Relaxed structures: amorphous SiO2/HfO2 with an oxide layer of 75% La and 25% Ge

Each slab has the added oxide between SiO2 below and HfO2 above. Learned potentials melted, quenched and relaxed it. DFT then relaxed only its middle, for up to 12 steps.

A slab (Ge2Hf24La6O109Si24), relaxed in r2SCAN:
165
Lattice="10.5 0 0 0 10.5 0 0 0 30" pbc="T T F"
O 0.076 7.246 5.415
O 2.615 6.814 5.59
O 7.717 6.801 5.944
O 3.907 4.44 5.995
O 5.443 2.107 6.081
O 6.523 4.466 6.132
O 1.752 9.341 6.056
O 3.986 0.092 6.241
O 5.176 6.732 6.233
Si 1.427 7.761 6.166
Si 9.23 7.217 6.344
Si 3.738 6.014 6.423
O 6.92 10.473 6.427
O 9.103 8.836 6.529
Si 5.208 3.607 6.558
Si 6.545 5.991 6.7
Si 5.449 0.635 6.761
Si 2.524 10.424 6.988
O 1.488 1.186 7.214
Si 8.323 10.082 7.197
O 9.348 0.839 7.399
O 10.342 3.313 7.428
O 9.539 5.99 7.388
O 1.266 7.563 7.783
Si 0.108 1.765 7.909
O 3.376 6.123 8.008
O 5.057 3.62 8.175
Si 10.142 4.735 8.208
O 5.37 0.556 8.38
O 6.45 5.825 8.35
O 2.964 9.984 8.507
O 7.96 9.428 8.624
O 1.083 5.178 8.819
Si 2.001 6.512 8.779
Si 5.653 4.68 9.238
Si 4.172 0.146 9.386
O 0.578 1.401 9.526
O 9.192 4.465 9.478
Si 6.89 9.393 9.994
O 3.249 1.221 10.197
O 6.71 3.926 10.206
O 4.771 5.652 10.231
O 6.479 7.801 10.206
O 1.935 7.009 10.268
O 5.268 9.89 10.301
Si 1.703 0.759 10.61
Si 8.223 4.22 10.756
O 1.809 9.612 10.831
Si 5.245 7.054 10.988
O 7.693 10.201 11.091
O 3.954 7.955 11.349
Si 2.342 8.174 11.373
O 8.306 5.648 11.613
O 8.702 3.021 11.652
O 1.47 1.286 12.125
La 0.842 5.491 12.433
O 5.904 6.588 12.392
O 1.619 7.541 12.637
La 7.57 1.297 12.662
Si 7.469 6.479 12.744
O 8.196 7.891 13.02
Si 1.909 0.704 13.633
O 3.457 0.256 13.793
O 9.851 4.633 13.882
O 6.277 9.595 13.855
O 1.095 9.796 13.927
O 5.649 2.054 14.073
O 7.374 5.652 14.165
Si 7.78 9.023 14.176
O 8.66 10.383 14.205
O 1.988 5.148 14.311
O 1.337 1.774 14.682
Si 8.554 4.719 14.82
O 7.958 3.193 14.9
Hf 5.016 0.15 15.089
O 3.908 6.711 15.362
Ge 6.319 2.748 15.548
Ge 1.183 9.103 15.506
Si 2.459 6.101 15.561
O 1.371 7.357 15.643
O 7.774 8.203 15.57
La 0.692 3.551 15.847
O 6.643 1.163 16.222
O 4.036 1.499 16.241
O 9.024 5.294 16.237
La 5.895 6.857 16.191
O 10.167 9.248 16.3
O 5.856 4.049 16.625
O 2.28 10.004 16.608
La 8.842 0.598 16.711
O 5.298 9.286 16.659
O 2.238 5.074 16.835
Si 2.862 0.994 17.17
La 9.32 7.372 17.347
O 9.524 2.677 17.377
O 1.977 2.312 17.542
O 6.907 7.637 18.251
O 0.911 7.464 18.45
O 3.501 0.308 18.554
O 7.564 5.236 18.628
O 4.127 5.43 18.623
O 7.497 10.352 18.594
Hf 5.737 9.213 18.669
O 0.568 10.405 18.691
Hf 2.464 4.057 18.789
Hf 5.779 4.14 18.753
O 0.418 4.729 18.8
O 3.907 8.185 18.767
Hf 9.05 3.82 18.956
Hf 2.053 9.012 19.015
O 7.104 2.706 19.232
O 4.259 2.905 19.217
O 9.217 7.422 19.839
Hf 7.625 0.993 20.218
O 9.365 2.286 20.177
O 1.973 2.416 20.176
Hf 0.48 6.374 20.174
Hf 7.426 6.605 20.199
Hf 3.997 6.711 20.245
Hf 0.425 1.031 20.267
Hf 3.712 1.314 20.299
O 5.619 0.212 20.47
O 5.766 7.824 20.465
O 2.336 5.133 20.566
O 5.765 5.146 20.628
O 2.149 7.675 20.588
O 9.189 5.064 20.726
O 2.236 10.347 20.734
O 9.225 10.364 20.793
O 0.474 6.285 22.34
O 3.957 6.285 22.341
O 7.467 6.279 22.338
O 0.471 1.038 22.359
O 3.961 1.037 22.358
O 7.467 1.033 22.356
O 7.469 3.75 22.542
O 0.472 9.009 22.542
O 3.967 9.01 22.542
O 7.469 9.005 22.535
O 0.469 3.755 22.552
O 3.969 3.756 22.552
Hf 2.219 4.873 22.83
Hf 5.72 4.867 22.826
Hf 9.219 4.866 22.825
Hf 2.219 10.128 22.839
Hf 5.719 10.123 22.834
Hf 9.22 10.123 22.835
Hf 0.469 2.286 23.946
Hf 3.969 2.286 23.945
Hf 7.469 2.284 23.942
Hf 0.471 7.533 23.926
Hf 3.967 7.534 23.927
Hf 7.469 7.531 23.921
O 2.218 0.99 24.321
O 5.719 0.988 24.312
O 9.219 0.986 24.314
O 2.217 6.24 24.305
O 5.717 6.238 24.292
O 9.22 6.236 24.293
O 2.219 3.435 24.365
O 5.722 3.432 24.364
O 9.215 3.431 24.363
O 2.219 8.683 24.358
O 5.721 8.678 24.353
O 9.218 8.676 24.351

A slab (Ge2Hf24La6O109Si24), relaxed in r2SCAN:
165
Lattice="10.5 0 0 0 10.5 0 0 0 29" pbc="T T F"
O 3.533 9.895 5.003
O 1.272 0.677 5.092
O 3.287 2.171 5.059
O 9.991 2.781 5.446
O 3.229 7.18 5.353
Si 2.821 0.724 5.606
O 2.45 4.68 5.57
O 5.011 3.895 5.747
O 9.232 0.253 5.795
Si 0.002 1.269 5.853
O 7.404 2.807 5.903
Si 3.462 3.5 5.966
Si 3.416 8.642 6.034
Si 2.376 6.126 6.264
Si 8.826 3.444 6.374
O 0.836 6.633 6.426
O 8.62 5.064 6.473
Si 6.089 3.212 6.75
O 1.993 8.897 6.83
O 7.237 9.408 6.921
O 4.726 8.61 6.967
Si 8.752 9.887 7.095
O 3.221 0.674 7.213
O 6.768 6.92 7.167
O 9.786 8.64 7.267
O 0.48 1.343 7.413
Si 0.744 7.982 7.356
O 5.498 1.942 7.573
O 3.233 3.182 7.565
Si 7.53 5.58 7.589
Si 6.188 8.374 7.585
O 6.457 4.384 7.802
O 3.021 6.167 7.779
O 9.069 2.975 7.916
Si 3.953 1.817 8.114
O 8.807 0.345 8.414
Si 9.789 1.639 8.473
O 8.565 5.719 8.775
O 1.264 7.789 8.89
Si 2.059 6.394 9.193
O 6.5 8.556 9.192
O 3.798 1.645 9.687
O 0.646 5.618 9.68
Si 9.524 5.866 10.021
O 10.118 1.8 10.056
O 3.193 6.319 10.35
O 6.242 6.358 10.34
O 8.805 7.313 10.545
Si 7.148 7.72 10.47
O 4.931 3.935 10.593
Si 4.039 2.607 10.98
Ge 4.734 5.698 10.967
O 9.16 4.719 11.085
O 10.262 9.918 11.375
Si 10.078 0.973 11.468
O 2.637 3.23 11.507
O 7.024 8.607 11.809
O 4.824 1.744 12.087
O 0.87 1.528 12.332
O 8.795 1.34 12.469
O 4.986 5.723 12.649
Si 1.581 2.962 12.701
Si 9.528 4.761 12.682
O 0.515 4.12 12.841
La 9.592 8.39 12.945
La 5.684 10.095 13
La 6.131 3.764 13.086
O 9.681 6.264 13.135
O 3.902 8.741 13.211
O 8.371 3.992 13.455
O 1.43 8.322 13.731
Si 8.335 1.259 14.057
O 6.748 1.64 14.137
O 2.242 2.655 14.126
La 2.014 0.224 14.23
Si 2.918 7.816 14.16
O 8.372 10.139 14.427
O 3.307 6.376 14.746
O 4.704 3.726 14.988
O 4.397 0.52 15.122
O 9.264 2.094 15.113
O 9.172 7.765 15.542
O 5.808 8.877 15.5
O 3.125 8.798 15.587
O 7.071 3.901 15.81
O 9.861 4.971 15.83
Hf 5.452 2.221 16.04
Ge 8.765 3.571 16.003
La 2.338 4.228 15.956
Si 4.48 9.655 16.038
La 5.449 5.963 16.238
O 1.475 0.378 16.271
Si 9.973 6.576 16.33
O 1.06 6.901 16.308
Hf 7.781 9.182 16.289
O 6.755 0.588 16.607
O 3.706 2.218 17.158
O 7.192 7.503 17.222
O 3.922 4.732 17.542
O 4.137 7.383 17.529
Hf 2.226 8.054 17.507
O 4.052 9.987 17.589
O 8.943 2.949 17.695
O 1.244 2.878 17.759
O 8.752 10.103 17.833
O 9.537 6.535 17.908
Hf 2.137 1.06 17.994
O 6.07 2.785 17.985
Hf 7.538 1.38 18.304
O 1.147 9.428 18.497
O 5.994 5.593 18.809
O 1.91 6.686 18.854
Hf 4.361 3.195 18.962
Hf 7.547 6.798 19.074
Hf 10.342 2.931 19.308
Hf 4.245 6.504 19.369
O 0.793 1.166 19.546
Hf 4.934 9.766 19.532
Hf 9.995 10.019 19.462
O 6.329 0.609 19.555
O 6.06 8.131 19.617
O 3.568 1.353 19.667
Hf 0.104 6.237 19.662
O 8.874 1.333 19.886
O 0.817 4.506 19.857
O 8.709 5.169 19.906
O 9.044 8.194 19.938
O 3.574 4.722 20.02
O 3.454 8.38 19.965
O 4.735 3.044 21.572
O 9.988 3.038 21.588
O 4.737 6.545 21.568
O 9.988 6.54 21.588
O 4.735 10.046 21.571
O 9.986 10.037 21.585
O 2.21 3.044 21.77
O 7.462 3.046 21.776
O 2.207 6.543 21.765
O 7.464 6.548 21.777
O 2.208 10.04 21.766
O 7.46 10.05 21.778
Hf 3.326 8.293 22.05
Hf 3.327 1.293 22.052
Hf 8.578 1.296 22.072
Hf 3.326 4.795 22.052
Hf 8.579 4.796 22.072
Hf 8.578 8.299 22.071
Hf 0.747 3.04 23.167
Hf 5.988 3.047 23.159
Hf 0.746 6.541 23.167
Hf 5.988 6.548 23.157
Hf 0.746 10.039 23.165
Hf 5.987 10.049 23.16
O 4.697 1.3 23.528
O 9.955 1.29 23.541
O 4.695 4.801 23.526
O 9.951 4.789 23.545
O 4.695 8.298 23.524
O 9.951 8.297 23.544
O 1.897 1.29 23.584
O 7.138 1.3 23.594
O 1.894 4.794 23.584
O 7.135 4.798 23.589
O 1.895 8.288 23.584
O 7.135 8.299 23.59

A slab (Ge2Hf24La6O109Si24), relaxed in r2SCAN:
165
Lattice="10.5 0 0 0 10.5 0 0 0 29" pbc="T T F"
O 6.418 1.572 5.005
O 6.151 4.342 5.031
O 4.098 6.416 5.006
O 1.29 6.825 5.05
O 8.534 3.008 5.178
O 9.166 7.465 5.15
O 7.341 9.453 5.312
O 0.769 2.7 5.577
Si 6.956 3.012 5.574
O 10.021 4.987 5.64
Si 5.498 5.743 5.638
O 6.619 6.899 5.582
O 4.811 10.078 5.57
Si 2.75 7.057 5.745
Si 6.309 0.128 5.764
Si 10.364 6.546 5.78
Si 7.791 7.989 5.865
O 2.642 0.963 6.035
Si 9.867 3.431 5.985
O 2.774 8.665 5.976
Si 3.431 10.082 6.399
Si 2.055 2.389 6.533
O 3.116 3.634 6.553
O 5.06 5.32 7.145
O 2.64 6.227 7.139
O 6.863 2.955 7.207
O 6.517 0.387 7.349
O 10.346 6.828 7.391
Si 3.524 4.917 7.498
O 8.091 8.083 7.473
O 9.66 3.035 7.56
O 3.594 10.123 8.005
O 1.585 2.335 8.091
Si 6.589 1.735 8.235
Si 9.029 7.041 8.312
O 8.13 5.674 8.486
Si 0.189 2.775 8.824
O 3.516 4.656 9.077
O 1.59 8.543 9.128
Si 2.875 9.555 9.348
O 10.269 1.375 9.567
O 5.754 1.467 9.576
O 7.226 3.303 9.691
O 9.558 7.623 9.694
O 0.278 3.996 9.818
Si 7.488 5.002 9.849
O 5.978 5.627 9.778
O 2.253 0.327 10.12
O 4.028 8.74 10.123
Si 0.422 8.275 10.244
Si 4.541 5.085 10.265
Si 0.731 0.623 10.649
Si 6.104 2.622 10.773
O 0.045 9.681 10.919
O 4.889 3.681 11.02
O 3.866 6.25 11.149
O 8.159 5.108 11.289
O 0.981 7.228 11.368
Si 4.218 7.828 11.456
O 0.838 1.517 11.946
O 5.747 7.95 11.898
La 0.218 4.77 11.999
O 6.567 2.151 12.199
O 3.078 8.379 12.503
Si 1.652 7.654 12.847
O 8.282 8.253 12.834
O 3.283 1.314 13.115
O 1.768 3.578 13.115
Si 1.848 1.978 13.175
Si 6.703 8.006 13.252
O 9.368 3.463 13.434
O 0.492 8.548 13.529
La 7.197 4.322 13.649
O 1.955 6.272 13.576
La 5.27 0.8 14.005
O 6.58 6.559 14.002
Si 9.449 8.096 13.994
O 6.137 9.234 14.101
O 9.508 6.472 14.272
O 0.94 1.5 14.505
Ge 10.15 2.683 14.797
O 4.43 4.725 15.194
O 9.053 9.034 15.228
Hf 2.756 5.964 15.464
O 5.925 2.526 15.63
O 3.846 10.295 15.622
O 8.944 1.839 15.675
O 0.332 3.976 15.788
O 4.047 7.404 15.83
O 7.933 4.505 15.925
O 1.051 6.699 16.217
Hf 9.787 5.858 16.252
La 6.283 6.274 16.46
Ge 4.537 8.98 16.497
O 2.543 2.267 16.72
Hf 4.269 3.338 16.715
La 1.639 0.07 16.914
Hf 7.555 2.536 16.919
O 6.202 8.654 16.89
O 2.723 4.79 17.145
O 8.446 7.083 17.075
Hf 8.275 9.206 17.114
O 7.528 0.602 17.492
Hf 1.232 3.598 17.697
O 10.264 9.308 17.759
O 5.191 4.751 17.923
O 3.574 9.093 17.949
O 0.25 1.787 18.079
O 10.151 4.908 18.139
O 4.925 1.975 18.174
O 7.873 3.034 18.816
O 8.093 9.125 19.163
O 2.192 3.008 19.479
O 2.275 0.382 19.571
O 7.141 5.668 19.569
O 1.545 8.26 19.687
Hf 10.061 8.619 19.661
La 7.406 0.754 19.83
Hf 3.856 1.742 19.781
Hf 8.963 4.93 19.796
Hf 5.309 5.23 19.834
Hf 3.35 8.784 19.922
Hf 0.69 1.656 19.988
O 4.486 7.029 20.275
O 9.764 6.735 20.366
O 4.787 10.471 20.408
O 10.009 0.031 20.453
O 10.054 3.321 20.491
O 4.882 3.379 20.498
O 3.339 1.658 22.087
O 8.589 1.658 22.09
O 3.339 5.16 22.087
O 8.589 5.159 22.089
O 3.34 8.658 22.086
O 8.59 8.656 22.088
O 0.617 1.655 22.289
O 5.868 1.657 22.285
O 0.617 5.154 22.287
O 5.868 5.156 22.284
O 0.618 8.655 22.286
O 5.868 8.657 22.283
Hf 4.756 3.408 22.57
Hf 10.005 3.404 22.575
Hf 4.755 6.907 22.569
Hf 10.005 6.904 22.574
Hf 4.757 10.408 22.571
Hf 10.007 10.403 22.574
Hf 2.093 1.654 23.674
Hf 7.342 1.656 23.674
Hf 2.093 5.154 23.674
Hf 7.342 5.156 23.674
Hf 2.094 8.653 23.673
Hf 7.341 8.656 23.673
O 3.388 3.406 24.042
O 8.638 3.408 24.048
O 3.389 6.907 24.045
O 8.638 6.907 24.049
O 3.39 10.406 24.043
O 8.639 10.405 24.047
O 0.947 3.405 24.102
O 6.197 3.408 24.098
O 0.949 6.904 24.099
O 6.197 6.907 24.096
O 0.948 10.403 24.099
O 6.197 10.407 24.096

A slab (Ge2Hf24La6O109Si24), relaxed in r2SCAN:
165
Lattice="10.5 0 0 0 10.5 0 0 0 30" pbc="T T F"
O 2.559 4.74 5.495
O 4.433 6.752 5.509
O 5.259 4.156 5.565
O 10.474 4.151 5.832
Si 4.066 5.213 5.943
O 2.59 8.597 5.942
O 5.955 1.586 6.05
O 5.133 9.379 6.005
O 7.864 3.404 6.243
O 10.284 9.016 6.22
Si 4.122 8.143 6.348
Si 6.244 3.152 6.429
Si 1.242 4.993 6.447
O 0.971 6.608 6.478
O 7.634 10.082 6.506
Si 1.165 8.214 6.649
Si 6.064 0.06 6.663
Si 9.262 3.897 6.907
Si 8.955 9.348 7.146
O 3.843 5.244 7.542
O 9.126 5.378 7.549
O 8.441 7.936 7.719
O 4.256 7.725 7.946
O 5.896 3.523 7.975
O 1.379 4.453 7.999
O 9.848 2.943 8.122
O 5.434 0.229 8.163
O 1.408 8.662 8.183
O 6.817 6.023 8.323
Si 8.358 6.497 8.399
O 9.446 10.3 8.36
Si 3.867 6.323 8.736
Si 6.134 4.733 9.037
Si 0.545 3.571 9.096
O 2.56 6.673 9.565
Si 5.904 0.052 9.685
O 4.866 5.51 9.739
Si 1.659 8.002 9.657
O 7.338 9.856 9.749
Si 8.788 0.103 9.811
O 1.321 2.412 9.827
O 8.693 6.528 9.951
O 8.503 1.697 10.075
O 6.98 3.946 10.23
O 0.037 4.679 10.248
O 5.952 1.487 10.439
O 4.874 9.529 10.394
O 0.468 7.397 10.599
O 3.295 1.075 10.718
O 2.288 9.106 10.685
Si 7.233 2.422 10.794
Si 9.976 6.095 10.796
O 9.613 9.931 10.966
Si 3.558 10.062 11.121
Si 2.054 2.028 11.242
O 2.574 3.335 12.011
O 1.185 1.077 12.177
O 9.51 6.148 12.347
O 7.458 2.372 12.401
La 0.449 9.487 12.572
O 3.782 9.861 12.713
Si 8.969 6.696 13.781
O 9.467 0.838 13.97
Ge 7.987 1.879 13.983
O 9.189 8.271 14.013
O 5.735 8.424 14.031
O 7.373 6.32 14.13
Si 4.307 9.223 14.084
La 2.81 3.548 14.183
O 3.147 8.08 14.414
O 4.88 2.764 14.463
O 1.236 10.379 14.657
O 8.392 3.257 14.886
O 9.821 5.825 14.855
O 7.025 0.748 14.969
Si 0.263 1.157 14.966
O 0.943 2.577 14.978
Si 6.231 7.178 14.958
O 4.863 6.256 15.225
O 4.355 10.264 15.3
O 2.168 5.83 15.445
Si 3.392 6.93 15.559
Hf 5.301 1.632 15.894
La 8.612 9.539 16.043
Ge 0.488 6.011 16.193
O 6.931 7.589 16.367
O 10.268 0.721 16.482
La 7.927 4.687 16.467
O 0.129 7.647 16.736
La 2.295 10.03 16.665
O 3.453 1.868 16.755
O 3.333 7.709 16.935
O 6.396 2.865 17.025
O 10.438 4.665 17.095
La 10.429 2.476 18.355
O 8.625 8.925 18.356
O 8.35 3.736 18.521
O 1.793 0.869 18.581
O 5.244 0.939 18.587
O 8.379 1.106 18.627
O 5.267 6.282 18.641
O 8.581 6.389 18.61
O 1.595 6.36 18.72
O 1.683 8.828 18.673
O 5.105 8.781 18.662
Hf 3.46 2.132 18.772
Hf 10.367 7.644 18.885
Hf 6.869 7.683 18.86
Hf 6.806 2.421 19.03
Hf 3.414 7.562 19.02
O 2.128 3.569 19.099
O 4.872 3.464 19.272
Hf 8.644 10.33 20.14
Hf 8.633 5.007 20.165
Hf 1.469 5.051 20.217
Hf 1.588 10.214 20.238
Hf 5.164 10.173 20.197
O 10.308 3.92 20.271
Hf 5.312 5.102 20.256
O 6.962 9.089 20.328
O 10.312 9.077 20.31
O 6.96 3.882 20.543
O 3.389 9.006 20.487
O 3.42 1.108 20.619
O 10.406 1.06 20.61
O 3.42 6.109 20.602
O 10.333 6.43 20.622
O 6.914 6.455 20.621
O 6.831 1.103 20.698
O 1.637 5.217 22.323
O 5.139 5.218 22.324
O 8.64 5.217 22.322
O 1.639 10.466 22.325
O 5.138 10.467 22.325
O 8.641 10.467 22.325
O 1.639 2.492 22.517
O 5.139 2.493 22.519
O 8.636 2.493 22.517
O 1.638 7.744 22.515
O 5.139 7.744 22.518
O 8.638 7.743 22.517
Hf 3.388 1.377 22.808
Hf 6.888 1.378 22.808
Hf 10.387 1.377 22.807
Hf 3.388 6.629 22.806
Hf 6.888 6.629 22.806
Hf 10.388 6.628 22.805
Hf 1.639 3.963 23.906
Hf 5.139 3.964 23.907
Hf 8.638 3.964 23.907
Hf 1.639 9.213 23.907
Hf 5.139 9.214 23.908
Hf 8.64 9.213 23.908
O 3.388 0.007 24.283
O 6.888 0.006 24.282
O 10.389 0.008 24.282
O 3.388 2.817 24.333
O 6.888 2.816 24.335
O 10.388 2.817 24.33
O 3.387 5.258 24.28
O 6.89 5.257 24.28
O 10.387 5.258 24.28
O 3.388 8.066 24.332
O 6.889 8.065 24.334
O 10.389 8.066 24.331

A slab (Ge2Hf24La6O109Si24), relaxed in r2SCAN:
165
Lattice="10.5 0 0 0 10.5 0 0 0 29" pbc="T T F"
O 8.712 0.802 5.066
O 3.571 0.845 5.233
O 0.924 1.578 5.18
O 3.072 6.178 5.221
O 9.361 3.34 5.308
O 2.744 3.464 5.321
O 8.337 8.736 5.507
O 6.132 10.405 5.464
Si 9.87 1.815 5.645
O 0.664 5.128 5.629
Si 2.43 1.911 5.75
O 8.807 6.131 5.717
O 4.128 8.732 5.691
Si 7.721 10.218 5.809
Si 2.249 4.91 5.87
Si 4.583 10.281 5.991
Si 9.651 4.77 6.051
Si 3.612 7.319 6.278
Si 8.448 7.494 6.547
O 9.931 1.533 7.249
O 4.711 6.505 7.156
O 7.008 7.413 7.241
O 2.352 7.602 7.287
O 2.51 1.845 7.377
O 7.852 10.403 7.422
O 2.392 4.998 7.495
O 4.439 0.126 7.593
O 9.295 4.494 7.624
O 9.434 7.773 7.825
O 7.606 2.42 7.918
O 6.715 4.896 8.006
Si 6.062 6.389 8.016
Si 8.604 1.15 8.103
Si 2.115 6.365 8.326
Si 3.667 1.329 8.395
Si 7.96 3.932 8.376
O 4.771 2.489 8.771
O 0.724 6.523 9.143
Si 9.877 7.412 9.295
O 5.695 6.917 9.514
O 2.911 0.673 9.64
O 9.018 0.747 9.624
O 3.085 6.33 9.623
O 8.248 4.043 9.952
O 10.081 8.842 9.981
O 8.819 6.536 10.121
Si 4.829 3.059 10.327
O 4.957 4.64 10.298
Si 4.521 6.192 10.37
O 0.872 2.091 10.605
Si 9.353 10.077 10.704
Si 2.36 1.498 10.919
O 3.444 2.692 11.089
Si 8.799 5.215 11.075
O 10.294 4.475 11.22
O 6.054 2.56 11.312
O 7.937 9.662 11.398
Si 0.143 2.974 11.771
O 4.202 6.625 11.862
O 1.573 8.341 11.957
O 10.351 10.398 11.954
O 2.377 0.448 12.134
O 7.478 5.096 12.053
La 1.609 6.162 12.213
O 9.301 2.33 12.443
Ge 6.569 3.71 12.545
Si 1.275 9.795 12.501
O 9.546 6.332 12.619
O 1.358 3.22 12.785
Si 7.63 9.573 12.973
O 6.128 9.057 13.36
O 5.269 4.392 13.482
O 7.533 0.54 13.713
O 8.746 8.672 13.747
La 5.254 6.821 13.926
Si 9.073 7.032 14.009
O 7.284 3.073 14.077
O 1.323 9.78 14.139
Ge 8.831 2.127 14.165
O 2.209 5.346 14.28
Hf 1.81 3.451 14.717
O 3.255 7.898 14.697
O 7.736 6.503 14.793
O 10.112 3.261 14.879
O 10.323 7.157 15.039
Hf 5.84 10.485 14.957
O 3.678 2.831 15.074
Si 2.568 9.293 15.121
O 3.778 10.42 15.216
Hf 5.496 3.655 15.453
O 9.134 1.15 15.608
O 1.607 1.59 15.935
O 5.285 5.593 15.95
O 5.703 1.599 16.046
La 1.722 6.456 16.32
O 6.564 9.325 16.268
La 9.918 9.358 16.326
O 1.802 9.067 16.517
Hf 3.474 1.54 16.739
O 1.48 4.069 16.675
Hf 10.435 2.421 16.78
O 6.962 3.735 16.852
La 7.243 5.961 17.129
O 4.446 3.246 17.576
O 9.561 3.894 17.794
O 0.005 7.479 17.802
O 10.161 0.704 17.901
O 4.564 0.17 17.952
O 5.642 7.576 18.231
Hf 6.335 9.504 18.284
O 8.279 9.195 18.435
Hf 6.241 2.656 18.52
O 2.502 1.639 18.639
O 2.497 6.434 18.802
O 7.238 0.962 18.911
La 3.104 3.973 19.42
O 7.294 4.089 19.384
Hf 9.148 0.274 19.517
Hf 0.807 7.554 19.52
Hf 4.134 7.416 19.584
O 2.538 8.927 19.611
Hf 3.49 0.239 19.672
Hf 9.242 4.035 19.693
O 4.853 2.179 20.055
O 9.962 2.212 20.128
O 4.738 5.627 20.131
O 10.415 5.699 20.109
O 5.109 9.303 20.105
O 10.35 9.246 20.166
O 3.681 0.448 21.784
O 8.933 0.442 21.782
O 3.681 3.936 21.774
O 8.936 3.954 21.774
O 3.687 7.425 21.78
O 8.939 7.453 21.773
O 0.96 0.444 21.988
O 6.205 0.446 21.978
O 0.958 3.947 21.976
O 6.21 3.945 21.962
O 0.966 7.448 21.973
O 6.212 7.441 21.963
Hf 5.09 2.196 22.264
Hf 10.347 2.197 22.267
Hf 5.09 5.691 22.258
Hf 10.346 5.699 22.259
Hf 5.098 9.19 22.262
Hf 10.346 9.194 22.271
Hf 2.431 0.443 23.372
Hf 7.678 0.446 23.362
Hf 2.43 3.943 23.363
Hf 7.675 3.949 23.354
Hf 2.43 7.439 23.365
Hf 7.68 7.444 23.355
O 3.72 2.196 23.74
O 8.966 2.203 23.728
O 3.72 5.682 23.734
O 8.967 5.703 23.725
O 3.722 9.186 23.728
O 8.97 9.195 23.738
O 1.279 2.197 23.797
O 6.527 2.202 23.787
O 1.277 5.697 23.792
O 6.525 5.695 23.784
O 1.281 9.189 23.802
O 6.531 9.192 23.786

A slab (Ge2Hf24La6O109Si24), relaxed in r2SCAN:
165
Lattice="10.5 0 0 0 10.5 0 0 0 29" pbc="T T F"
O 4.519 5.859 5.049
O 6.736 7.377 5.188
O 4.384 8.617 5.151
O 4.951 3.143 5.383
O 8.844 5.83 5.526
O 5.227 0.574 5.585
Si 5.155 7.275 5.572
O 8.979 3.137 5.725
O 2.621 10.382 5.838
O 0.638 4.596 5.982
Si 4.517 4.554 6.04
Si 8.043 7.101 6.123
Si 4.161 9.939 6.057
O 8.569 0.456 6.231
Si 9.541 4.578 6.242
O 9.036 8.365 6.185
O 1.422 2.11 6.293
Si 5.426 1.963 6.4
Si 8.461 1.982 6.747
O 3.075 4.313 6.733
Si 1.624 3.633 6.847
Si 1.598 0.597 6.873
O 6.899 2.22 6.966
Si 9.264 9.726 7.021
O 5.689 4.797 7.147
O 0.322 10.137 7.066
O 5.017 7.252 7.198
O 7.51 6.721 7.62
O 4.37 9.854 7.697
O 4.508 1.939 7.754
O 9.303 4.631 7.875
Si 6.006 6.187 7.919
O 9.339 2.092 8.128
O 2.257 0.732 8.352
O 1.1 3.578 8.4
Si 3.866 0.668 8.538
O 8.564 9.489 8.489
Si 10.008 3.449 8.76
O 5.822 6.072 9.522
Si 9.097 9.243 9.999
O 4.217 0.775 10.082
O 9.842 3.575 10.341
O 9.984 7.968 10.396
O 9.802 0.128 10.502
O 7.8 8.957 11.032
Si 5.506 5.844 11.085
O 3.228 9.081 11.134
O 4.328 4.697 11.23
O 1.85 3.794 11.313
O 2.372 6.546 11.382
Si 4.017 10.474 11.473
Si 0.294 3.406 11.632
Si 2.804 5.031 11.817
O 4.883 7.148 11.823
O 6.894 5.479 11.895
O 5.546 10.098 11.88
Si 3.35 7.735 12.012
Si 9.75 0.518 12.095
O 0.09 1.925 12.243
Si 7.07 9.858 12.2
O 8.069 0.661 12.259
O 3.27 0.787 12.619
La 9.624 7.604 12.557
O 10.345 4.586 12.665
O 10.38 9.765 12.916
O 7.747 3.212 12.97
Si 7.129 4.675 13.315
O 2.906 4.966 13.414
O 7.249 8.926 13.521
O 3.045 8.007 13.564
La 3.993 2.875 13.759
O 6.136 1.368 13.944
Si 7.617 2 14.072
O 5.778 4.618 14.153
O 8.344 5.326 14.258
O 9.023 1.214 14.39
Ge 10.055 4.747 14.381
O 0.308 6.313 14.66
La 2.162 10.091 14.697
O 8.8 7.92 15.109
Si 7.228 8.412 15.104
La 4.123 6.328 15.21
O 3.377 1.404 15.274
O 6.29 7.138 15.289
O 10.485 3.575 15.541
O 7.545 2.687 15.616
O 3.839 4.143 15.965
La 5.433 1.016 16.15
Ge 10.114 7.259 16.057
Hf 9.546 1.751 16.247
O 0.752 8.523 16.171
O 3.924 9.365 16.165
O 7.021 9.608 16.169
O 0.548 0.529 16.583
La 7.221 4.703 16.913
O 9.687 6.007 17.238
O 5.245 5.675 17.59
O 8.44 0.799 17.662
O 5.591 2.926 17.839
O 9.309 3.178 17.848
O 2.143 5.494 17.804
O 2.002 2.977 17.993
Hf 3.822 4.163 17.952
O 9.204 8.565 18.018
O 2.253 8.098 18.057
O 5.8 8.186 18.108
Hf 3.983 9.183 18.119
Hf 0.701 9.516 18.095
Hf 0.473 4.358 18.185
O 5.401 0.207 18.41
Hf 7.372 9.579 18.356
O 2.565 0.077 18.616
O 7.543 5.842 19.055
O 0.177 0.571 19.379
Hf 5.678 6.688 19.429
Hf 9.179 7.034 19.445
Hf 1.95 1.72 19.532
Hf 9.017 1.795 19.468
Hf 2.221 6.742 19.517
Hf 5.822 1.849 19.559
O 0.317 5.72 19.644
O 3.918 5.53 19.688
O 7.446 0.474 19.866
O 3.884 2.656 19.876
O 0.462 8.271 19.908
O 7.405 3.041 19.99
O 0.344 3.067 19.959
O 3.951 8.114 19.963
O 7.497 8.236 19.985
O 2.165 1.806 21.629
O 5.657 1.804 21.63
O 9.152 1.804 21.631
O 2.162 7.062 21.604
O 5.655 7.058 21.608
O 9.153 7.059 21.605
O 2.162 4.333 21.814
O 5.657 4.331 21.825
O 9.158 4.33 21.82
O 2.164 9.589 21.802
O 5.667 9.587 21.805
O 9.162 9.588 21.803
Hf 0.41 3.218 22.112
Hf 3.909 3.215 22.116
Hf 7.407 3.217 22.118
Hf 0.412 8.473 22.083
Hf 3.913 8.47 22.084
Hf 7.412 8.469 22.087
Hf 2.165 0.549 23.207
Hf 5.664 0.549 23.209
Hf 9.162 0.548 23.208
Hf 2.161 5.811 23.193
Hf 5.657 5.811 23.2
Hf 9.159 5.811 23.195
O 0.411 1.844 23.582
O 3.911 1.843 23.591
O 7.407 1.845 23.592
O 0.411 4.663 23.629
O 3.906 4.66 23.637
O 7.409 4.663 23.635
O 0.409 7.103 23.554
O 3.907 7.102 23.562
O 7.407 7.103 23.563
O 0.414 9.9 23.621
O 3.915 9.899 23.621
O 7.416 9.9 23.626
